Relaxed structures: P2/c InNbO4(11-1) on C2/c Rb2PaF7(001)

1 cell of InNbO4(11-1) on 1 of Rb2PaF7(001), with [101] along [010]; the film is strained by +3.5% and −2.0% in the plane and −0.5% along its normal. The learned potential PET-MAD placed the film on the substrate, for up to three pairs of terminations. DFT then relaxed up to 6 Å on each side of the interface, with the rest of the substrate held and the rest of the film rigid, and the same atoms of each slab alone.

The interface (42 F, 12 In, 12 Nb, 48 O, 6 Pa and 12 Rb atoms), relaxed in r2SCAN+rVV10:
132
Lattice="6.9022 0 0 3.4511 6.9991 0 0 0 51.84" pbc="T T F"
F 3.056 2.146 6.756
F 6.266 6.29 7.455
Rb 3.685 5.139 7.686
F 4.974 2.518 8.439
F 1.135 1.145 8.558
Pa 3.3 1.096 8.591
F 8.56 6.82 8.69
Rb 7.007 4.106 9.474
F 2.594 3.032 9.629
F 6.2 6.772 10.219
F 4.296 4.855 10.32
F 4.361 1.654 10.896
Rb 6.861 0.486 11.034
F 8.879 4.903 11.629
Pa 3.663 3.54 11.936
F 5.87 3.57 11.949
F 1.943 2.198 12.187
Rb 6.838 6.604 12.893
F 4.343 5.391 13.125
F 4.266 2.243 13.563
F 6.087 0.2 13.728
F 2.559 4.051 14.166
Rb 6.967 2.838 14.398
F 1.504 0.252 15.045
Pa 3.282 5.881 15.314
F 7.974 5.881 15.314
F 4.955 4.51 15.584
Rb 3.516 1.924 16.231
F 6.01 0.711 16.462
F 2.636 4.562 16.9
F 7.717 2.519 17.066
F 4.343 6.37 17.504
Rb 6.838 5.157 17.735
F 5.398 2.571 18.382
F 2.38 1.201 18.652
Pa 7.072 1.201 18.652
F 8.849 6.83 18.922
Rb 3.386 4.243 19.568
F 7.794 3.03 19.8
F 4.266 6.881 20.238
F 6.087 4.839 20.404
F 6.01 1.69 20.842
Rb 3.516 0.478 21.073
F 8.414 4.879 21.753
F 4.517 3.407 22.014
Pa 6.713 3.544 21.994
F 1.428 2.132 22.348
Rb 3.504 6.622 22.853
F 5.997 5.242 23.087
F 6.211 2.476 23.808
F 4.389 0.112 23.946
F 8.148 4.388 24.524
Rb 4.137 3.861 25.096
F 5.652 6.437 25.344
F 9.754 6.535 25.633
Pa 7.682 6.095 25.821
Rb 0.982 1.885 25.897
F 4.025 1.34 26.392
F 6.331 4.219 26.745
F 9.022 4.34 27.043
O 4.605 6.145 27.839
O 7.326 6.24 27.928
O 6.241 1.276 28.213
In 4.217 1.278 28.659
O 2.149 1.752 28.716
Nb 5.84 4.865 28.685
O 4.464 3.521 28.763
Nb 0.725 0.51 29.117
In 2.422 4.037 29.113
O 7.266 3.918 29.554
O 9.638 6.008 29.882
O 5.521 6.061 30.134
O 4.401 1.023 30.759
O 7.207 1.087 30.97
O 2.631 3.209 31.157
In 7.47 3.091 31.664
Nb 9.17 6.628 31.662
O 5.418 3.625 31.828
O 7.783 5.394 31.974
Nb 4.035 2.408 32.162
In 5.732 5.943 32.2
O 3.655 5.801 32.656
O 2.551 0.941 32.896
O 5.326 1.02 33.066
O 7.666 2.923 33.784
O 3.55 3.007 33.954
O 5.895 5.136 34.203
Nb 2.071 1.535 34.684
In 3.835 5.002 34.706
O 8.688 5.552 34.86
O 0.689 0.311 35.001
In 5.542 0.86 35.153
Nb 7.306 4.328 35.176
O 3.482 0.727 35.657
O 5.827 2.855 35.906
O 1.711 2.939 36.076
O 4.064 4.847 36.8
O 6.85 4.931 36.97
O 5.744 0.06 37.219
Nb 5.37 3.459 37.7
In 7.135 6.926 37.723
O 1.635 0.476 37.876
O 3.989 2.235 38.017
In 1.939 2.784 38.17
Nb 3.704 6.252 38.192
O 6.782 2.65 38.674
O 9.127 4.779 38.923
O 5.011 4.863 39.093
O 7.363 6.771 39.817
O 10.149 6.855 39.986
O 2.122 1.971 40.225
In 6.935 1.845 40.651
Nb 8.63 5.393 40.701
O 4.894 2.393 40.932
O 7.269 4.15 41.063
Nb 3.501 1.157 41.25
In 5.234 4.733 41.229
O 3.163 4.605 41.67
O 5.547 6.684 42.005
O 8.306 6.768 42.116
O 7.2 1.668 42.698
O 3.071 1.779 43.035
O 5.358 3.926 43.365
In 3.27 3.815 43.669
Nb 1.697 0.233 43.915
Nb 6.734 2.744 44.118
O 8.231 4.263 44.236
O 3.634 6.034 44.243
In 8.506 6.568 44.215
O 6.549 6.517 44.813
O 5.486 1.616 44.87
O 1.251 1.652 45.054

The slab of C2/c Rb2PaF7(001) alone (42 F, 6 Pa and 12 Rb atoms), relaxed in r2SCAN+rVV10:
60
Lattice="6.9022 0 0 3.4511 6.9991 0 0 0 33.6" pbc="T T F"
F 3.056 2.146 6.58
F 6.266 6.29 7.279
Rb 3.685 5.139 7.51
F 4.974 2.518 8.263
F 1.135 1.145 8.382
Pa 3.3 1.096 8.415
F 8.56 6.82 8.514
Rb 7.007 4.106 9.298
F 2.594 3.032 9.453
F 6.2 6.772 10.043
F 4.296 4.855 10.144
F 4.361 1.654 10.719
Rb 6.861 0.486 10.858
F 8.879 4.903 11.453
Pa 3.663 3.54 11.76
F 5.87 3.57 11.773
F 1.943 2.198 12.011
Rb 6.838 6.604 12.717
F 4.343 5.391 12.948
F 4.266 2.243 13.386
F 6.087 0.2 13.552
F 2.559 4.051 13.99
Rb 6.967 2.838 14.222
F 1.504 0.252 14.868
Pa 3.282 5.881 15.138
F 7.974 5.881 15.138
F 4.955 4.51 15.408
Rb 3.516 1.924 16.055
F 6.01 0.711 16.286
F 2.636 4.562 16.724
F 7.717 2.519 16.89
F 4.343 6.37 17.328
Rb 6.838 5.157 17.559
F 5.398 2.571 18.206
F 2.38 1.201 18.476
Pa 7.072 1.201 18.476
F 8.849 6.83 18.745
Rb 3.386 4.243 19.392
F 7.794 3.03 19.624
F 4.266 6.881 20.062
F 6.087 4.839 20.227
F 6.01 1.69 20.665
Rb 3.516 0.478 20.897
F 8.406 4.887 21.563
F 4.517 3.529 21.838
Pa 6.723 3.534 21.824
F 1.486 2.167 22.11
Rb 3.508 6.587 22.741
F 6.028 5.406 22.898
F 6.083 2.225 23.425
F 4.2 0.285 23.547
F 7.776 4.039 24.055
Rb 3.366 2.907 24.293
F 1.833 0.239 24.991
Pa 7.053 5.937 25.131
F 9.221 5.921 25.164
F 5.408 4.52 25.342
Rb 6.645 1.853 26.075
F 4.065 0.712 26.301
F 7.407 4.892 26.924

The strained slab of P2/c InNbO4(11-1) alone (12 In, 12 Nb and 48 O atoms), relaxed in r2SCAN+rVV10:
72
Lattice="6.9022 0 0 3.4511 6.9991 0 0 0 30.24" pbc="T T F"
O 4.544 6.128 6.498
O 7.215 6.162 6.69
O 6.147 1.259 6.758
In 4.184 1.212 7.341
O 2.149 1.742 7.327
O 4.466 3.516 7.329
Nb 5.951 5.04 7.429
Nb 0.648 0.543 7.654
In 2.518 3.971 7.885
O 7.329 3.863 8.196
O 9.619 6.008 8.523
O 5.491 6.122 8.852
O 4.377 1.015 9.443
O 7.153 1.096 9.561
O 2.628 3.189 9.882
In 7.457 3.063 10.32
Nb 9.192 6.632 10.309
O 5.417 3.634 10.493
O 7.794 5.401 10.629
Nb 4.058 2.392 10.856
In 5.75 5.942 10.903
O 3.661 5.808 11.327
O 2.551 0.937 11.58
O 5.343 1.02 11.74
O 7.666 2.919 12.463
O 3.55 3.003 12.633
O 5.895 5.131 12.881
Nb 2.07 1.53 13.363
In 3.835 4.998 13.385
O 8.688 5.547 13.538
O 0.688 0.306 13.679
In 5.541 0.855 13.832
Nb 7.306 4.323 13.855
O 3.481 0.722 14.336
O 5.827 2.851 14.585
O 1.711 2.935 14.755
O 4.063 4.842 15.479
O 6.849 4.926 15.649
O 5.744 0.056 15.898
Nb 5.37 3.454 16.379
In 7.135 6.922 16.402
O 1.634 0.472 16.555
O 3.988 2.23 16.696
In 1.939 2.779 16.849
Nb 3.703 6.247 16.871
O 6.781 2.646 17.353
O 9.127 4.774 17.602
O 5.01 4.858 17.771
O 7.363 6.766 18.496
O 10.149 6.85 18.665
O 2.122 1.966 18.904
In 6.934 1.84 19.33
Nb 8.629 5.389 19.38
O 4.893 2.388 19.61
O 7.269 4.146 19.742
Nb 3.501 1.152 19.929
In 5.233 4.728 19.908
O 3.163 4.6 20.349
O 5.547 6.68 20.684
O 8.306 6.764 20.795
O 7.2 1.664 21.377
O 3.07 1.775 21.714
O 5.358 3.922 22.044
In 3.269 3.811 22.348
Nb 1.696 0.229 22.593
Nb 6.733 2.739 22.797
O 8.23 4.258 22.915
O 3.633 6.03 22.922
In 8.506 6.563 22.894
O 5.485 1.611 23.548
O 6.548 6.512 23.492
O 1.251 1.648 23.733
